Relaxed structures from a DFT study of an adlayer of SiF on Ni-terminated δ-Ni2Si(100) (axes b < a < c)

They can include metastable forms and reference structures, such as a clean host or a free molecule. Learned potentials proposed many of the starting structures, and made any amorphous part.

A slab (F16Ni48Si40), relaxed in rev-vdW-DF2 with the first 32 atoms held:
104
Lattice="10.2355 0 0 -0.551 10.2207 0 0 0 25" pbc="T T F"
Ni 0.311 1.679 6
Ni 7.85 4.234 6
Ni 5.154 6.789 6
Ni 2.457 9.344 6
Ni 4.737 0.949 6.646
Ni 2.041 3.504 6.646
Ni 9.58 6.059 6.646
Ni 6.883 8.614 6.646
Si 9.008 0.055 6.872
Si 6.311 2.61 6.872
Si 3.615 5.165 6.872
Si 0.918 7.72 6.872
Si 2.542 1.332 7.232
Si -0.155 3.887 7.232
Si 7.384 6.443 7.232
Si 4.687 8.998 7.232
Ni 8.507 2.226 7.459
Ni 5.81 4.782 7.459
Ni 3.114 7.337 7.459
Ni 0.417 9.892 7.459
Ni 6.777 0.401 8.104
Ni 4.081 2.956 8.104
Ni 1.384 5.511 8.104
Ni 8.923 8.067 8.104
Ni 0.762 2.154 8.508
Ni 8.3 4.709 8.508
Ni 5.604 7.264 8.508
Ni 2.907 9.819 8.508
Ni 9.268 0.329 9.154
Ni 6.571 2.884 9.154
Ni 3.874 5.439 9.154
Ni 1.178 7.994 9.154
Si 2.303 3.781 9.296
Si 7.146 8.892 9.296
Si 4.988 1.213 9.416
Si 9.83 6.324 9.415
Si 8.78 2.528 9.727
Si 6.096 5.071 9.727
Si 3.387 7.638 9.727
Si 0.703 10.181 9.727
Ni 2.799 1.635 9.882
Ni 0.134 4.161 9.882
Ni 7.641 6.745 9.882
Ni 4.976 9.271 9.882
Ni 7.235 0.877 10.629
Ni 4.532 3.438 10.629
Ni 1.841 5.988 10.629
Ni 9.374 8.549 10.629
Ni 0.436 1.81 11.089
Ni 8.151 4.551 11.136
Ni 5.279 6.922 11.09
Ni 2.758 9.662 11.136
Si 6.524 2.834 11.512
Si 1.131 7.945 11.512
Ni 2.178 3.648 11.647
Ni 7.021 8.76 11.648
Si 9.105 0.158 11.784
Si 3.712 5.267 11.781
Ni 4.985 1.21 11.96
Ni 9.827 6.32 11.96
Si 2.714 1.545 12.156
Si 0.048 4.07 12.156
Si 7.556 6.655 12.157
Si 4.891 9.181 12.158
Ni 8.628 2.346 12.484
Ni 5.92 4.907 12.482
Ni 3.233 7.453 12.482
Ni 0.53 10.019 12.484
Si 7.908 4.298 13.345
Si 2.518 9.406 13.345
Ni 7.008 0.423 13.403
Ni 4.086 3.187 13.404
Ni 1.614 5.53 13.404
Ni 8.932 8.298 13.403
Si 0.343 1.712 13.492
Si 5.185 6.823 13.491
Si 5.328 1.573 14.346
Si -0.064 6.682 14.346
Si 7.624 2.24 14.545
Si 5.867 3.903 14.544
Si 2.233 7.347 14.544
Si 0.478 9.011 14.545
Si 2.459 2.237 14.62
Si 0.753 3.854 14.619
Si 7.303 7.35 14.619
Si 5.598 8.966 14.619
F 8.602 5.03 14.68
F 3.21 10.138 14.68
Si 3.053 4.572 14.81
Si 7.898 9.686 14.806
F 10.021 1.124 15.008
F 4.631 6.238 15.007
F 5.163 1.398 15.957
F -0.23 6.509 15.957
F 2.458 1.59 16.081
F 8.065 2.306 16.08
F 0.107 3.818 16.081
F 5.912 4.348 16.079
F 7.3 6.703 16.08
F 2.675 7.415 16.079
F 4.951 8.928 16.08
F 0.519 9.456 16.08
F 3.162 4.687 16.404
F 8.001 9.794 16.401

A slab (F16Ni48Si40), relaxed in rev-vdW-DF2 with the first 32 atoms held:
104
Lattice="10.2355 0 0 -0.551 10.2207 0 0 0 25" pbc="T T F"
Ni 0.311 1.679 6
Ni 7.85 4.234 6
Ni 5.154 6.789 6
Ni 2.457 9.344 6
Ni 4.737 0.949 6.646
Ni 2.041 3.504 6.646
Ni 9.58 6.059 6.646
Ni 6.883 8.614 6.646
Si 9.008 0.055 6.872
Si 6.311 2.61 6.872
Si 3.615 5.165 6.872
Si 0.918 7.72 6.872
Si 2.542 1.332 7.232
Si -0.155 3.887 7.232
Si 7.384 6.443 7.232
Si 4.687 8.998 7.232
Ni 8.507 2.226 7.459
Ni 5.81 4.782 7.459
Ni 3.114 7.337 7.459
Ni 0.417 9.892 7.459
Ni 6.777 0.401 8.104
Ni 4.081 2.956 8.104
Ni 1.384 5.511 8.104
Ni 8.923 8.067 8.104
Ni 0.762 2.154 8.508
Ni 8.3 4.709 8.508
Ni 5.604 7.264 8.508
Ni 2.907 9.819 8.508
Ni 9.268 0.329 9.154
Ni 6.571 2.884 9.154
Ni 3.874 5.439 9.154
Ni 1.178 7.994 9.154
Si 4.995 1.21 9.312
Si 2.291 3.768 9.277
Si 9.837 6.321 9.313
Si 7.134 8.878 9.277
Si 6.072 5.073 9.659
Si 0.679 10.183 9.659
Si 8.753 2.516 9.776
Si 3.359 7.626 9.776
Ni 2.795 1.603 9.947
Ni 7.637 6.714 9.948
Ni 0.096 4.143 9.954
Ni 4.939 9.253 9.954
Ni 7.221 0.905 10.63
Ni 4.6 3.423 10.562
Ni 1.828 6.015 10.63
Ni 9.442 8.533 10.562
Ni 0.335 1.6 11.076
Ni 7.636 4.25 11.137
Ni 5.176 6.711 11.076
Ni 2.243 9.359 11.137
Ni 4.714 0.868 11.541
Ni 2.031 3.506 11.519
Ni 9.556 5.979 11.541
Ni 6.873 8.617 11.519
Si 3.642 5.076 11.853
Si 8.484 10.187 11.852
Si 6.234 2.553 12.014
Si 0.84 7.663 12.015
Si 2.415 1.327 12.219
Si 7.257 6.438 12.219
Si -0.075 3.904 12.281
Si 4.767 9.014 12.281
Ni 8.549 2.255 12.416
Ni 3.156 7.364 12.417
Ni 4.016 2.862 12.921
Ni 8.858 7.973 12.921
Ni 5.758 4.793 13.037
Ni 0.365 9.903 13.036
Ni 7.002 0.293 13.222
Ni 1.609 5.403 13.223
Si 7.993 4.05 13.733
Si 2.599 9.158 13.733
Si 9.282 0.83 14.112
Si 3.889 5.939 14.113
Si 3.584 1.122 14.398
Si 5.744 1.792 14.385
Si 8.426 6.234 14.399
Si 0.351 6.902 14.384
F 0.857 2.72 14.827
F 5.7 7.829 14.825
Si 1.44 4.21 15.149
Si 6.279 9.319 15.147
F 8.282 3.387 15.228
Si 5.387 3.946 15.208
F 2.886 8.495 15.229
Si -0.01 9.057 15.206
F 2.882 1.482 15.815
F 7.724 6.594 15.815
F 0.352 4.736 16.238
F 5.192 9.845 16.237
F 6.284 4.601 16.393
F 0.887 9.711 16.392
Si 3.38 3.98 16.507
Si 8.219 9.094 16.506
Si 8.933 1.176 16.604
Si 3.545 6.283 16.604
F 7.56 1.839 17.095
F 2.174 6.946 17.1
F 10.114 1.991 17.286
F 4.728 7.096 17.286
F 3.348 3.13 17.868
F 8.188 8.245 17.868
